Relaxed crystal structures

WRh (Pmma), relaxed in PBEsol:
{"group": "Pmma", "cell": {"a": 4.412, "b": 2.734, "c": 4.788}, "sites": [["W", "2e", 0.25, 0, 0.1732], ["Rh", "2f", 0.25, 0.5, 0.6744]]}
